Relaxed crystal structures

Sr2CaWO6 (Pmmn), relaxed in r2SCANh:
{"group": "Pmmn", "origin": 2, "cell": {"a": 5.768, "b": 8.225, "c": 5.97}, "sites": [["Sr", "4e", 0.25, 0.0115, 0.2099], ["Ca", "2a", 0.25, 0.25, 0.7309], ["W", "2b", 0.25, 0.75, 0.7586], ["O", "4e", 0.25, 0.5189, 0.7777], ["O", "4f", 0.5092, 0.25, 0.4515], ["O", "4f", 0.5193, 0.25, 0.0022]]}

LiLaW2O8 (P-1), relaxed in r2SCANh:
{"group": "P-1", "cell": {"a": 7.12, "b": 7.385, "c": 7.587, "alpha": 114.19, "beta": 115.49, "gamma": 91.07}, "sites": [["Li", "2i", 0.2534, 0.1709, -0.0017], ["La", "2i", 0.1836, 0.7865, 0.4582], ["W", "2i", 0.2555, 0.7932, 0.024], ["W", "2i", 0.3578, 0.4012, 0.718], ["O", "2i", 0.0394, 0.8021, 0.0854], ["O", "2i", 0.141, 0.4933, 0.8052], ["O", "2i", 0.1826, 0.1491, 0.5721], ["O", "2i", 0.181, 0.8658, 0.811], ["O", "2i", 0.2948, 0.4872, 0.5216], ["O", "2i", 0.3853, 0.6687, 0.2529], ["O", "2i", 0.4418, 0.0297, 0.2445], ["O", "2i", 0.4851, 0.3279, 0.0127]]}

CaWO4 (I41/a), relaxed in r2SCANh:
{"group": "I4_1/a", "origin": 2, "cell": {"a": 5.236, "c": 11.325}, "sites": [["Ca", "4a", 0, 0.25, 0.125], ["W", "4b", 0, 0.25, 0.625], ["O", "16f", 0.1531, 0.0092, 0.7108]]}

MgWO4 (P2/c), relaxed in r2SCANh:
{"group": "P2/c", "cell": {"a": 4.675, "b": 5.669, "c": 4.91, "beta": 90.51}, "sites": [["Mg", "2e", 0, 0.1716, 0.25], ["W", "2f", 0.5, 0.6829, 0.25], ["O", "4g", 0.2433, 0.123, 0.5996], ["O", "4g", 0.2843, 0.3926, 0.0631]]}
